Relaxed surfaces of RbIrPt2Se6 (P63/mcm)

Miller indices refer to the conventional cell with roughly a = 6.4 Å, c = 16.0 Å. A slab's termination, or an adsorbate's site, needn't be the most stable one. Unless it was free, the lattice is the bulk crystal's, which may come from another functional.

A (0001) slab (4 Ir, 8 Pt, 4 Rb and 24 Se atoms), relaxed in r2SCAN+rVV10:
40
Lattice="6.4361 0 0 0 11.1476 0 0 0 31.8745" pbc="T T F"
Rb 6.424 0 8.192
Se 2.164 0 10.636
Se 5.361 1.874 10.643
Se 2.149 3.732 10.631
Se 5.346 5.574 10.635
Se 2.149 7.416 10.631
Se 5.361 9.274 10.643
Ir 0 0 11.92
Pt 3.216 1.869 11.93
Pt 0.003 3.726 11.931
Ir 3.22 5.574 11.94
Pt 0.003 7.421 11.931
Pt 3.216 9.279 11.93
Se 4.302 0 13.224
Se 1.078 1.856 13.219
Se 4.286 3.714 13.229
Se 1.063 5.574 13.224
Se 4.286 7.433 13.229
Se 1.078 9.291 13.219
Rb 0.002 0 15.937
Rb 3.22 5.574 15.937
Se 1.068 1.86 18.646
Se 1.068 9.288 18.646
Se 4.281 0 18.651
Se 4.296 3.718 18.656
Se 1.084 5.574 18.65
Se 4.296 7.43 18.656
Ir 0.002 0 19.935
Pt 3.221 1.847 19.944
Pt 6.434 3.705 19.944
Pt 6.434 7.442 19.944
Pt 3.221 9.3 19.944
Ir 3.218 5.574 19.955
Se 2.128 0 21.24
Se 5.367 1.842 21.244
Se 2.143 3.7 21.231
Se 5.382 5.574 21.239
Se 2.143 7.447 21.231
Se 5.367 9.306 21.244
Rb 3.206 5.574 23.683

A (11-22) slab (8 Ir, 16 Pt, 8 Rb and 48 Se atoms), relaxed in r2SCAN+rVV10:
80
Lattice="11.1476 0 0 0 17.2223 0 0 0 27.8395" pbc="T T F"
Rb 0 3.622 7.893
Se 1.857 6.548 8.021
Se 9.291 6.548 8.021
Se 5.574 6.442 8.093
Se 3.698 0.385 8.94
Se 7.45 0.385 8.94
Se 0 0.394 9.013
Ir 0 7.208 9.443
Pt 3.718 7.259 9.451
Pt 7.43 7.259 9.451
Pt 1.867 16.11 9.534
Pt 9.281 16.11 9.534
Ir 5.574 16.185 9.588
Se 0 14.456 9.912
Se 3.738 14.512 9.937
Se 7.409 14.512 9.937
Rb 5.574 2.529 10.7
Rb 0 11.117 10.697
Se 1.854 8.183 10.853
Se 5.574 8.205 10.861
Se 9.294 8.183 10.853
Se 0 5.417 10.993
Se 3.713 5.382 10.994
Se 7.434 5.382 10.994
Se 5.574 16.42 11.946
Se 1.852 16.418 11.951
Se 9.295 16.418 11.951
Pt 1.855 6.203 12.433
Ir 5.574 6.162 12.395
Pt 9.293 6.203 12.433
Pt 3.717 14.849 12.445
Pt 7.43 14.849 12.445
Ir 0 14.876 12.429
Se 1.847 13.23 12.894
Se 5.574 13.234 12.921
Se 9.301 13.23 12.894
Rb 5.574 9.918 13.823
Se 5.574 4.17 13.93
Se 0 7.039 13.91
Se 3.733 7.009 13.886
Se 7.414 7.009 13.886
Rb 0 1.291 14.017
Se 1.841 4.2 13.954
Se 9.307 4.2 13.954
Se 0 15.197 14.918
Se 3.727 15.202 14.946
Se 7.421 15.202 14.946
Ir 0 5.048 15.445
Pt 3.719 5.006 15.407
Pt 7.429 5.006 15.407
Pt 1.856 13.582 15.395
Ir 5.574 13.556 15.411
Pt 9.291 13.582 15.395
Se 0 12.011 15.893
Se 3.722 12.014 15.888
Se 7.426 12.014 15.888
Se 1.861 5.828 16.845
Se 5.574 5.792 16.847
Se 9.287 5.828 16.845
Se 0 3.004 16.979
Se 3.72 3.026 16.986
Se 7.428 3.026 16.986
Rb 5.574 0.092 17.142
Rb 0 8.68 17.14
Se 1.836 13.92 17.903
Se 9.312 13.92 17.903
Se 5.574 13.976 17.927
Ir 0 12.247 18.252
Pt 3.707 12.322 18.306
Pt 7.44 12.322 18.306
Pt 1.856 3.95 18.389
Pt 9.292 3.95 18.389
Ir 5.574 4.001 18.396
Se 5.574 10.815 18.827
Se 1.876 10.824 18.899
Se 9.271 10.824 18.899
Se 0 4.768 19.747
Se 3.717 4.661 19.818
Se 7.43 4.661 19.818
Rb 5.574 7.588 19.946

A (11-23) slab (8 Ir, 16 Pt, 8 Rb and 48 Se atoms), relaxed in r2SCAN+rVV10 with the first 24 atoms held:
80
Lattice="11.1476 0 0 5.5738 18.6651 0 0 0 27.8155" pbc="T T F"
Pt 3.716 3.507 12.292
Pt 7.432 3.507 12.292
Ir 11.148 3.507 12.292
Rb 11.148 17.09 12.98
Se 7.433 13.669 13.419
Se 11.148 13.669 13.42
Se 14.863 13.669 13.419
Se 3.715 1.291 13.458
Se 7.433 1.291 13.458
Se 11.148 1.29 13.46
Ir 5.574 12.007 13.669
Pt 9.29 12.007 13.669
Pt 13.005 12.007 13.669
Se 1.859 4.059 13.879
Se 5.574 4.06 13.878
Se 9.289 4.059 13.879
Se 3.715 10.345 13.918
Se 7.433 10.345 13.918
Se 11.148 10.346 13.917
Rb 11.148 6.925 14.357
Pt 1.858 1.843 15.046
Ir 5.574 1.843 15.046
Pt 9.29 1.843 15.046
Rb 5.574 15.425 15.734
Se 3.721 4.711 8.045
Se 7.426 4.711 8.045
Se 11.148 4.647 8.071
Ir 5.574 5.043 9.537
Pt 1.858 5.128 9.571
Pt 9.289 5.128 9.571
Rb 5.574 18.651 10.113
Se 1.834 2.976 10.742
Se 5.574 2.981 10.722
Se 9.314 2.976 10.742
Se 5.574 15.292 10.659
Se 9.277 15.317 10.672
Se 13.018 15.317 10.672
Pt 7.441 13.735 10.99
Pt 14.854 13.735 10.99
Se 3.726 5.739 11.12
Se 7.422 5.739 11.12
Se 5.574 12.036 11.115
Se 9.31 12.089 11.141
Se 12.985 12.089 11.141
Ir 11.148 13.799 11.061
Se 11.148 5.792 11.15
Rb 5.574 8.634 11.324
Se 5.574 12.008 16.176
Se 9.301 12.011 16.197
Se 12.994 12.011 16.197
Se 11.148 18.222 16.224
Se 7.426 18.281 16.248
Se 14.869 18.281 16.248
Pt 3.716 10.345 16.432
Pt 7.432 10.345 16.432
Ir 11.148 10.316 16.432
Se 3.73 2.366 16.598
Se 7.417 2.366 16.598
Se 11.148 2.354 16.608
Se 5.574 8.722 16.681
Se 9.298 8.721 16.68
Se 12.997 8.721 16.68
Rb 5.574 5.221 17.287
Pt 3.724 0.212 17.802
Pt 7.424 0.212 17.802
Ir 11.148 0.308 17.815
Rb 11.148 13.88 18.458
Ir 5.574 8.582 19.039
Se 3.74 10.297 18.966
Se 7.408 10.297 18.966
Se 11.148 10.373 18.986
Pt 9.284 8.661 19.114
Pt 13.012 8.661 19.114
Se 1.859 0.64 19.345
Se 9.288 0.64 19.345
Se 5.574 0.526 19.352
Se 3.695 7.076 19.439
Se 7.453 7.076 19.439
Se 11.148 7.089 19.406
Rb 11.148 3.594 19.863

A (11-27) slab (12 Ir, 24 Pt, 12 Rb and 72 Se atoms), relaxed in r2SCAN+rVV10 with the first 60 atoms held:
120
Lattice="11.1476 0 0 5.5738 27.6155 0 0 0 30.141" pbc="T T F"
Rb 5.574 9.555 12.604
Se 7.433 18.739 12.573
Se 11.148 18.738 12.573
Se 14.863 18.739 12.573
Se 1.859 4.493 12.883
Se 5.574 4.494 12.883
Se 9.289 4.493 12.883
Pt 1.858 1.995 13.069
Ir 5.574 1.995 13.069
Pt 9.29 1.995 13.069
Se 7.433 27.113 13.255
Se 11.148 27.112 13.256
Se 14.863 27.113 13.255
Rb 11.148 22.051 13.535
Se 5.574 12.868 13.565
Se 9.289 12.867 13.566
Se 13.006 12.867 13.566
Pt 3.716 14.491 14
Pt 7.432 14.491 14
Ir 11.148 14.491 14
Se 5.574 16.113 14.435
Se 9.289 16.114 14.434
Se 13.006 16.114 14.434
Rb 11.148 6.93 14.465
Se 3.715 1.868 14.745
Se 7.433 1.868 14.745
Se 11.148 1.869 14.744
Ir 5.574 26.986 14.931
Pt 9.29 26.986 14.931
Pt 13.005 26.986 14.931
Se 5.574 24.487 15.117
Se 9.289 24.488 15.116
Se 13.006 24.488 15.116
Se 3.715 10.242 15.427
Se 7.433 10.242 15.427
Se 11.148 10.243 15.426
Rb 5.574 19.426 15.396
Ir 5.574 11.866 15.861
Pt 9.29 11.866 15.861
Pt 13.005 11.866 15.861
Rb 5.574 4.306 16.327
Se 3.715 13.489 16.296
Se 7.433 13.489 16.296
Se 11.148 13.488 16.296
Se 7.433 26.859 16.606
Se 11.148 26.86 16.606
Se 14.863 26.859 16.606
Pt 7.432 24.361 16.792
Ir 11.148 24.361 16.792
Pt 14.863 24.361 16.792
Se 7.433 21.863 16.978
Se 11.148 21.862 16.979
Se 14.863 21.863 16.978
Se 1.859 7.617 17.289
Se 5.574 7.618 17.288
Se 9.289 7.617 17.289
Rb 11.148 16.801 17.258
Pt 3.716 9.241 17.723
Pt 7.432 9.241 17.723
Ir 11.148 9.241 17.723
Rb 11.148 3.251 8.075
Se 1.846 5.32 9.766
Se 9.302 5.32 9.766
Se 5.574 5.442 9.821
Rb 11.148 27.535 10.004
Rb 11.148 12.412 10.851
Ir 11.148 4.639 11.213
Pt 3.734 4.746 11.238
Pt 7.414 4.746 11.238
Se 3.709 2.184 11.408
Se 7.439 2.184 11.408
Se 11.148 2.236 11.41
Se 3.73 15.602 11.699
Se 7.418 15.602 11.699
Se 11.148 15.582 11.667
Rb 5.574 24.613 11.938
Pt 9.28 17.172 12.239
Pt 13.015 17.172 12.239
Ir 5.574 17.181 12.322
Se 5.574 10.878 18.151
Se 9.302 10.862 18.159
Se 12.993 10.862 18.159
Rb 11.148 1.653 18.33
Se 5.574 24.234 18.476
Se 9.295 24.258 18.464
Se 13 24.258 18.464
Ir 5.574 21.729 18.678
Pt 9.287 21.745 18.662
Pt 13.009 21.745 18.662
Se 5.574 19.189 18.79
Se 9.294 19.242 18.826
Se 13.001 19.242 18.826
Se 11.148 5.045 19.125
Se 3.713 5.017 19.171
Se 7.434 5.017 19.171
Pt 1.856 6.632 19.581
Ir 5.574 6.578 19.562
Pt 9.291 6.632 19.581
Se 3.743 8.236 20.023
Se 7.404 8.236 20.023
Se 11.148 8.27 20.014
Rb 11.148 26.839 20.137
Se 7.406 21.597 20.302
Se 11.148 21.599 20.313
Se 14.889 21.597 20.302
Pt 7.429 19.14 20.492
Pt 14.866 19.14 20.492
Ir 11.148 19.222 20.554
Se 1.869 2.412 21.073
Se 5.574 2.438 21.139
Se 9.279 2.412 21.073
Ir 11.148 3.958 21.235
Pt 3.714 4.003 21.388
Pt 7.434 4.003 21.388
Se 1.826 5.563 21.875
Se 5.574 5.617 21.922
Se 9.322 5.563 21.875
Se 5.574 18.862 22.035
Se 9.302 18.85 22.032
Se 12.993 18.85 22.032

A (11-23) slab (8 Ir, 16 Pt, 8 Rb and 48 Se atoms), relaxed in r2SCAN+rVV10 with the first 25 atoms held:
80
Lattice="11.1476 0 0 5.5738 18.6651 0 0 0 28.2936" pbc="T T F"
Rb 11.148 10.254 12.081
Pt 1.858 5.171 12.77
Ir 5.574 5.171 12.77
Pt 9.29 5.171 12.77
Rb 11.148 0.089 13.458
Se 1.859 2.955 13.936
Se 5.574 2.954 13.938
Se 9.289 2.955 13.936
Se 5.574 15.333 13.899
Se 9.289 15.334 13.897
Se 13.006 15.334 13.897
Pt 7.432 13.672 14.147
Ir 11.148 13.672 14.147
Pt 14.863 13.672 14.147
Se 3.715 5.723 14.357
Se 7.433 5.723 14.357
Se 11.148 5.724 14.356
Se 5.574 12.01 14.395
Se 9.289 12.01 14.396
Se 13.006 12.01 14.396
Rb 5.574 8.589 14.835
Pt 3.716 3.507 15.524
Pt 7.432 3.507 15.524
Ir 11.148 3.507 15.524
Rb 11.148 17.09 16.212
Rb 11.148 3.675 7.873
Se 5.574 6.233 8.515
Se 9.281 6.35 8.465
Se 13.014 6.35 8.465
Pt 3.726 6.74 10.018
Pt 7.422 6.74 10.018
Ir 11.148 6.695 9.998
Rb 5.574 1.568 10.819
Se 11.148 16.942 11.074
Se 7.451 17.003 11.147
Se 14.844 17.003 11.147
Se 3.738 4.611 11.228
Se 7.409 4.611 11.228
Se 11.148 4.657 11.209
Pt 9.282 15.401 11.462
Pt 13.014 15.401 11.462
Ir 5.574 15.48 11.541
Se 5.574 7.425 11.576
Se 9.29 7.393 11.555
Se 13.005 7.393 11.555
Se 11.148 13.697 11.588
Se 7.405 13.77 11.608
Se 14.89 13.77 11.608
Se 11.148 1.25 16.731
Se 7.411 13.656 16.676
Se 11.148 13.658 16.654
Se 14.884 13.656 16.676
Se 3.723 1.291 16.754
Se 7.425 1.291 16.754
Ir 5.574 11.953 16.894
Pt 9.285 11.995 16.901
Pt 13.011 11.995 16.901
Se 1.84 4.069 17.055
Se 5.574 4.051 17.077
Se 9.308 4.069 17.055
Se 3.717 10.368 17.161
Se 7.43 10.368 17.161
Se 11.148 10.358 17.156
Rb 11.148 6.876 17.897
Pt 1.853 1.974 18.279
Ir 5.574 2.03 18.304
Pt 9.294 1.974 18.279
Se 9.314 11.944 19.432
Se 12.981 11.944 19.432
Se 5.574 12.01 19.442
Ir 11.148 10.237 19.524
Pt 3.716 10.31 19.591
Pt 7.432 10.31 19.591
Se 11.148 2.578 19.745
Se 3.711 2.47 19.803
Se 7.436 2.47 19.803
Se 5.574 8.75 19.918
Se 9.273 8.736 19.962
Se 13.023 8.736 19.962
Rb 5.574 5.363 20.431

A (11-23) slab (8 Ir, 16 Pt, 8 Rb and 48 Se atoms), relaxed in r2SCAN+rVV10 with the first 25 atoms held:
80
Lattice="11.1476 0 0 5.5738 18.6651 0 0 0 28.2936" pbc="T T F"
Rb 11.148 10.254 12.081
Pt 1.858 5.171 12.77
Ir 5.574 5.171 12.77
Pt 9.29 5.171 12.77
Rb 11.148 0.089 13.458
Se 1.859 2.955 13.936
Se 5.574 2.954 13.938
Se 9.289 2.955 13.936
Se 5.574 15.333 13.899
Se 9.289 15.334 13.897
Se 13.006 15.334 13.897
Pt 7.432 13.672 14.147
Ir 11.148 13.672 14.147
Pt 14.863 13.672 14.147
Se 3.715 5.723 14.357
Se 7.433 5.723 14.357
Se 11.148 5.724 14.356
Se 5.574 12.01 14.395
Se 9.289 12.01 14.396
Se 13.006 12.01 14.396
Rb 5.574 8.589 14.835
Pt 3.716 3.507 15.524
Pt 7.432 3.507 15.524
Ir 11.148 3.507 15.524
Rb 11.148 17.09 16.212
Rb 11.148 3.74 7.843
Se 5.574 6.314 8.499
Se 9.282 6.405 8.46
Se 13.013 6.405 8.46
Ir 11.148 6.707 9.998
Pt 3.727 6.76 10.017
Pt 7.42 6.76 10.017
Rb 5.574 1.578 10.833
Se 11.148 16.934 11.031
Se 7.449 16.998 11.128
Se 14.847 16.998 11.128
Se 3.737 4.619 11.223
Se 7.411 4.619 11.223
Se 11.148 4.661 11.205
Pt 9.283 15.405 11.458
Pt 13.012 15.405 11.458
Ir 5.574 15.485 11.54
Se 5.574 7.427 11.583
Se 9.29 7.394 11.56
Se 13.005 7.394 11.56
Se 11.148 13.703 11.588
Se 7.406 13.775 11.607
Se 14.889 13.775 11.607
Se 11.148 1.251 16.73
Se 7.41 13.654 16.675
Se 11.148 13.654 16.653
Se 14.885 13.654 16.675
Se 3.723 1.292 16.754
Se 7.424 1.292 16.754
Ir 5.574 11.948 16.891
Pt 9.284 11.991 16.898
Pt 13.011 11.991 16.898
Se 5.574 4.049 17.078
Se 1.841 4.064 17.058
Se 9.306 4.064 17.058
Se 11.148 10.353 17.143
Se 3.717 10.362 17.155
Se 7.431 10.362 17.155
Rb 11.148 6.871 17.874
Pt 1.853 1.962 18.284
Ir 5.574 2.027 18.307
Pt 9.295 1.962 18.284
Se 9.313 11.926 19.429
Se 12.982 11.926 19.429
Se 5.574 11.989 19.44
Ir 11.148 10.218 19.511
Pt 3.717 10.29 19.587
Pt 7.431 10.29 19.587
Se 3.713 2.427 19.815
Se 7.435 2.427 19.815
Se 11.148 2.505 19.768
Se 5.574 8.738 19.942
Se 9.276 8.724 19.966
Se 13.02 8.724 19.966
Rb 5.574 5.324 20.432

A (11-21) slab (8 Ir, 16 Pt, 8 Rb and 48 Se atoms), relaxed in r2SCAN+rVV10 with the first 30 atoms held:
80
Lattice="11.1476 0 0 5.5738 16.2954 0 0 0 29.0453" pbc="T T F"
Se 5.574 5.503 12.173
Se 9.289 5.503 12.171
Se 13.006 5.503 12.171
Rb 11.148 2.644 12.69
Se 7.433 13.545 12.698
Se 11.148 13.545 12.696
Se 14.863 13.545 12.698
Pt 3.716 6.559 13.479
Pt 7.432 6.559 13.479
Ir 11.148 6.559 13.479
Rb 11.148 10.474 14.267
Se 5.574 15.868 14.261
Se 9.289 15.869 14.259
Se 13.006 15.869 14.259
Se 5.574 7.615 14.785
Se 9.289 7.615 14.786
Se 13.006 7.615 14.786
Pt 7.432 14.389 15.056
Ir 11.148 14.389 15.056
Pt 14.863 14.389 15.056
Se 3.715 4.867 15.326
Se 7.433 4.867 15.326
Se 11.148 4.867 15.327
Rb 5.574 2.008 15.845
Se 5.574 12.909 15.851
Se 9.289 12.909 15.853
Se 13.006 12.909 15.853
Ir 5.574 5.923 16.633
Pt 9.29 5.923 16.633
Pt 13.005 5.923 16.633
Se 3.707 0.721 7.93
Se 7.441 0.721 7.93
Se 11.148 0.756 8.006
Pt 7.432 15.678 8.796
Pt 14.863 15.678 8.796
Ir 11.148 15.754 8.83
Se 3.71 6.245 9.037
Se 7.438 6.245 9.037
Rb 5.574 3.356 9.053
Se 11.148 6.154 9.125
Se 5.574 14.14 9.511
Se 9.311 14.175 9.51
Se 12.984 14.175 9.51
Ir 5.574 7.048 10.361
Pt 9.295 7.137 10.362
Pt 13 7.137 10.362
Rb 5.574 11.058 10.887
Se 1.85 0.168 11.099
Se 5.574 0.172 11.087
Se 9.297 0.168 11.099
Se 3.728 8.243 11.603
Se 7.419 8.243 11.603
Se 11.148 8.293 11.617
Ir 5.574 15.047 11.889
Pt 9.292 15.026 11.891
Pt 13.003 15.026 11.891
Se 7.422 15.18 17.455
Se 11.148 15.245 17.463
Se 14.873 15.18 17.455
Rb 5.574 9.879 17.734
Se 3.734 6.97 17.883
Se 7.414 6.97 17.883
Se 11.148 6.956 17.912
Ir 5.574 13.611 18.131
Pt 9.291 13.697 18.178
Pt 13.004 13.697 18.178
Se 5.574 4.206 18.532
Se 1.852 4.252 18.539
Se 9.295 4.252 18.539
Rb 11.148 1.384 18.936
Se 11.148 12.366 19.04
Se 7.441 12.365 19.077
Se 14.854 12.365 19.077
Pt 3.721 5.407 19.746
Pt 7.426 5.407 19.746
Ir 11.148 5.464 19.751
Rb 11.148 9.278 20.589
Se 5.574 6.457 20.935
Se 9.285 6.379 21.022
Se 13.01 6.379 21.022

A (11-20) slab (8 Ir, 16 Pt, 8 Rb and 48 Se atoms), relaxed in r2SCAN+rVV10 with the first 28 atoms held:
80
Lattice="11.1476 0 0 0 15.9745 0 0 0 27.7004" pbc="T T F"
Ir 0 0 12.241
Pt 3.716 0 12.241
Pt 7.432 0 12.241
Rb 0 3.994 12.241
Ir 0 7.987 12.241
Pt 3.716 7.987 12.241
Pt 7.432 7.987 12.241
Rb 0 11.981 12.241
Se 1.859 9.281 13.314
Se 5.574 9.281 13.313
Se 9.289 9.281 13.314
Se 1.859 14.681 13.314
Se 5.574 14.681 13.313
Se 9.289 14.681 13.314
Se 0 1.293 14.388
Se 3.715 1.293 14.386
Se 7.433 1.293 14.386
Se 0 6.694 14.388
Se 3.715 6.694 14.386
Se 7.433 6.694 14.386
Pt 1.858 0 15.459
Ir 5.574 0 15.459
Pt 9.29 0 15.459
Rb 5.574 3.994 15.459
Pt 1.858 7.987 15.459
Ir 5.574 7.987 15.459
Pt 9.29 7.987 15.459
Rb 5.574 11.981 15.459
Se 3.711 1.155 7.948
Se 7.436 1.155 7.948
Se 3.711 6.833 7.948
Se 7.436 6.833 7.948
Se 0 1.242 8.062
Se 0 6.745 8.062
Rb 5.574 3.994 8.565
Rb 5.574 11.981 8.941
Pt 1.852 0.028 9.076
Pt 9.296 0.028 9.076
Ir 5.574 0.088 9.081
Ir 5.574 7.899 9.081
Pt 1.852 7.959 9.076
Pt 9.296 7.959 9.076
Se 0 9.338 10.076
Se 3.723 9.296 10.077
Se 7.424 9.296 10.077
Se 0 14.624 10.076
Se 3.723 14.665 10.077
Se 7.424 14.665 10.077
Se 5.574 1.247 11.153
Se 1.84 1.252 11.187
Se 9.308 1.252 11.187
Se 1.84 6.736 11.187
Se 5.574 6.74 11.153
Se 9.308 6.736 11.187
Se 0 9.234 16.547
Se 3.734 9.239 16.514
Se 7.413 9.239 16.514
Se 0 14.727 16.547
Se 3.734 14.723 16.514
Se 7.413 14.723 16.514
Se 1.851 1.309 17.623
Se 9.297 1.309 17.623
Se 5.574 1.351 17.624
Se 5.574 6.637 17.624
Se 1.851 6.678 17.623
Se 9.297 6.678 17.623
Pt 3.722 8.015 18.624
Pt 7.426 8.015 18.624
Ir 0 8.076 18.62
Ir 0 15.886 18.62
Pt 3.722 15.947 18.624
Pt 7.426 15.947 18.624
Rb 0 3.994 18.759
Rb 0 11.981 19.135
Se 5.574 9.23 19.639
Se 5.574 14.732 19.639
Se 1.862 9.142 19.752
Se 9.285 9.142 19.752
Se 1.862 14.82 19.752
Se 9.285 14.82 19.752

A (21-32) slab (12 Ir, 24 Pt, 12 Rb and 72 Se atoms), relaxed in r2SCAN+rVV10:
120
Lattice="17.0282 0 0 -4.8652 16.5208 0 0 0 29.4621" pbc="T T F"
Se 3.278 5.768 8.015
Rb 4.927 2.738 8.545
Se 9.326 16.293 8.517
Se 6.916 5.563 8.694
Pt 1.336 6.772 9.105
Pt 7.405 14.904 9.079
Se 5.314 13.742 9.29
Se -4.05 16.391 9.4
Se 10.514 5.193 9.506
Ir 4.909 6.49 9.698
Ir 10.995 15.009 9.774
Se -0.703 7.792 9.858
Se 14.139 5.245 10.001
Se 9.101 13.46 10.009
Se -0.426 16.335 10.27
Rb 15.568 2.242 10.437
Pt 8.546 6.316 10.368
Rb 4.973 10.586 10.466
Pt -2.416 14.917 10.46
Se 2.964 7.681 10.643
Se 0.799 5.013 10.683
Se 12.663 13.378 10.654
Se 3.198 16.055 10.738
Pt 12.167 6.136 11.054
Pt 1.224 14.732 11.147
Se 6.552 7.537 11.293
Se -0.77 13.216 11.32
Se 6.91 15.78 11.281
Se 4.495 4.857 11.374
Ir -1.188 6.07 11.63
Ir 4.887 14.463 11.666
Se 10.171 7.347 11.98
Se 2.848 13.029 11.977
Se 10.576 15.622 12.028
Se 8.12 4.659 12.093
Pt 8.546 14.212 12.348
Pt 2.451 5.907 12.35
Rb -1.176 9.981 12.418
Rb 9.735 1.696 12.627
Se 13.811 7.177 12.632
Se 6.494 12.798 12.679
Se 11.733 4.482 12.778
Se -2.831 15.466 12.788
Pt 6.097 5.755 13.036
Pt 12.186 14.041 13.053
Se 0.42 6.988 13.345
Se 10.162 12.589 13.345
Se 15.385 4.319 13.383
Se 0.789 15.277 13.474
Ir 9.73 5.537 13.719
Ir -1.214 13.891 13.74
Se 4.065 6.846 14.02
Se -3.218 12.398 14.03
Se 2.026 4.126 14.059
Se 4.449 15.093 14.07
Pt 13.382 5.411 14.392
Pt 2.43 13.655 14.393
Se 5.667 3.951 14.735
Se 7.712 6.659 14.727
Rb 9.731 9.408 14.654
Se 0.399 12.213 14.729
Se 8.115 14.919 14.733
Rb 3.649 1.202 14.808
Pt -0.003 5.199 15.07
Pt 6.084 13.477 15.069
Se 9.314 3.764 15.442
Se 11.354 6.484 15.403
Se 4.065 12.038 15.392
Se 11.732 14.733 15.432
Ir 3.65 5.074 15.743
Ir 9.728 13.241 15.723
Se 7.726 11.855 15.988
Se 12.96 3.623 16.117
Se 15.023 6.291 16.079
Se -1.648 14.543 16.117
Pt 7.282 4.856 16.426
Pt -3.672 13.091 16.41
Se 1.646 6.128 16.684
Se 11.345 11.666 16.674
Se -0.431 3.433 16.83
Rb 3.644 8.915 16.835
Se 2.02 14.334 16.783
Rb 14.555 0.629 17.044
Pt 10.929 4.704 17.112
Pt -0.032 12.92 17.114
Se 5.259 5.952 17.369
Se -2.062 11.509 17.434
Se 3.208 3.264 17.482
Se 5.666 14.102 17.486
Ir 14.567 4.541 17.832
Ir 3.628 12.668 17.796
Se 8.884 5.753 18.088
Se 9.284 13.916 18.142
Se 6.828 3.073 18.169
Se 1.604 11.351 18.181
Pt 7.29 12.4 18.315
Pt 1.212 4.475 18.408
Se 5.316 11.077 18.724
Se 10.416 2.93 18.819
Se 12.58 5.597 18.779
Se 12.879 13.754 18.808
Rb 8.406 0.025 18.997
Rb -2.189 8.368 19.025
Pt 10.93 12.215 19.002
Pt 4.833 4.295 19.094
Se 8.94 10.797 19.192
Se -0.759 5.366 19.461
Se -0.587 13.671 19.453
Se 14.083 2.818 19.604
Ir -2.481 12.122 19.688
Ir 8.47 4.121 19.764
Se 2.865 5.418 19.956
Se 12.564 10.74 20.062
Se 3.201 13.389 20.172
Pt 12.043 3.839 20.357
Pt 1.109 12.227 20.383
Se 6.463 5.048 20.769
Rb 8.452 7.873 20.917
Se -0.812 10.839 20.945
Se 10.102 4.842 21.448

A (11-27) slab (12 Ir, 24 Pt, 12 Rb and 72 Se atoms), relaxed in r2SCAN+rVV10 with the first 70 atoms held:
120
Lattice="11.1476 0 0 5.5738 27.6155 0 0 0 31.0717" pbc="T T F"
Ir 5.574 11.866 12.418
Pt 9.29 11.866 12.418
Pt 13.005 11.866 12.418
Rb 5.574 4.306 12.883
Se 3.715 13.489 12.852
Se 7.433 13.489 12.852
Se 11.148 13.488 12.853
Se 7.433 26.859 13.163
Se 11.148 26.86 13.162
Se 14.863 26.859 13.163
Pt 7.432 24.361 13.349
Ir 11.148 24.361 13.349
Pt 14.863 24.361 13.349
Se 7.433 21.863 13.535
Se 11.148 21.862 13.535
Se 14.863 21.863 13.535
Se 1.859 7.617 13.845
Se 5.574 7.618 13.844
Se 9.289 7.617 13.845
Rb 11.148 16.801 13.814
Pt 3.716 9.241 14.28
Pt 7.432 9.241 14.28
Ir 11.148 9.241 14.28
Rb 11.148 1.681 14.745
Se 5.574 10.863 14.715
Se 9.289 10.864 14.714
Se 13.006 10.864 14.714
Se 5.574 24.235 15.024
Se 9.289 24.234 15.025
Se 13.006 24.234 15.025
Ir 5.574 21.736 15.21
Pt 9.29 21.736 15.21
Pt 13.005 21.736 15.21
Se 5.574 19.237 15.397
Se 9.289 19.238 15.396
Se 13.006 19.238 15.396
Se 3.715 4.992 15.707
Se 7.433 4.992 15.707
Se 11.148 4.993 15.706
Rb 5.574 14.176 15.676
Pt 1.858 6.616 16.141
Ir 5.574 6.616 16.141
Pt 9.29 6.616 16.141
Se 3.715 8.239 16.575
Se 7.433 8.239 16.575
Se 11.148 8.238 16.576
Rb 11.148 26.671 16.606
Se 7.433 21.609 16.886
Se 11.148 21.61 16.885
Se 14.863 21.609 16.886
Pt 7.432 19.111 17.072
Ir 11.148 19.111 17.072
Pt 14.863 19.111 17.072
Se 3.715 16.613 17.258
Se 7.433 16.613 17.258
Se 11.148 16.612 17.258
Rb 11.148 11.551 17.537
Se 1.859 2.367 17.568
Se 5.574 2.368 17.568
Se 9.289 2.367 17.568
Pt 3.716 3.991 18.003
Pt 7.432 3.991 18.003
Ir 11.148 3.991 18.003
Se 1.859 5.614 18.437
Se 5.574 5.613 18.438
Se 9.289 5.614 18.437
Rb 5.574 24.046 18.468
Se 5.574 18.985 18.747
Se 9.289 18.984 18.748
Se 13.006 18.984 18.748
Se 3.727 2.454 8.256
Se 7.421 2.454 8.256
Se 11.148 2.675 8.288
Ir 5.574 1.978 9.701
Pt 1.858 2.137 9.785
Pt 9.289 2.137 9.785
Se 11.148 27.194 9.847
Se 7.405 27.241 9.872
Se 14.89 27.241 9.872
Rb 11.148 5.374 10.768
Se 3.721 1.906 11.421
Se 7.427 1.906 11.421
Se 11.148 2.005 11.48
Pt 9.286 26.998 11.502
Pt 13.009 26.998 11.502
Ir 5.574 27.052 11.494
Se 5.574 24.542 11.656
Se 9.303 24.484 11.671
Se 12.992 24.484 11.671
Se 11.148 10.232 11.931
Se 3.721 10.279 11.943
Se 7.427 10.279 11.943
Pt 9.29 16.482 18.931
Pt 13.005 16.482 18.931
Ir 5.574 16.586 18.975
Rb 5.574 8.872 19.185
Se 5.574 27.375 19.421
Se 9.292 27.369 19.405
Se 13.003 27.369 19.405
Pt 1.861 1.339 19.862
Ir 5.574 1.319 19.858
Pt 9.287 1.339 19.862
Se 3.723 2.975 20.306
Se 7.424 2.975 20.306
Se 11.148 2.962 20.302
Rb 11.148 21.502 20.304
Se 11.148 16.012 20.441
Se 3.74 16.128 20.45
Se 7.408 16.128 20.45
Rb 11.148 6.077 21.118
Se 7.424 24.678 21.361
Se 14.871 24.678 21.361
Se 11.148 24.672 21.474
Ir 5.574 26.242 21.5
Pt 9.28 26.243 21.617
Pt 13.016 26.243 21.617
Se 1.847 0.219 22.127
Se 9.301 0.219 22.127
Se 5.574 0.219 22.152
Rb 5.574 3.242 23.092
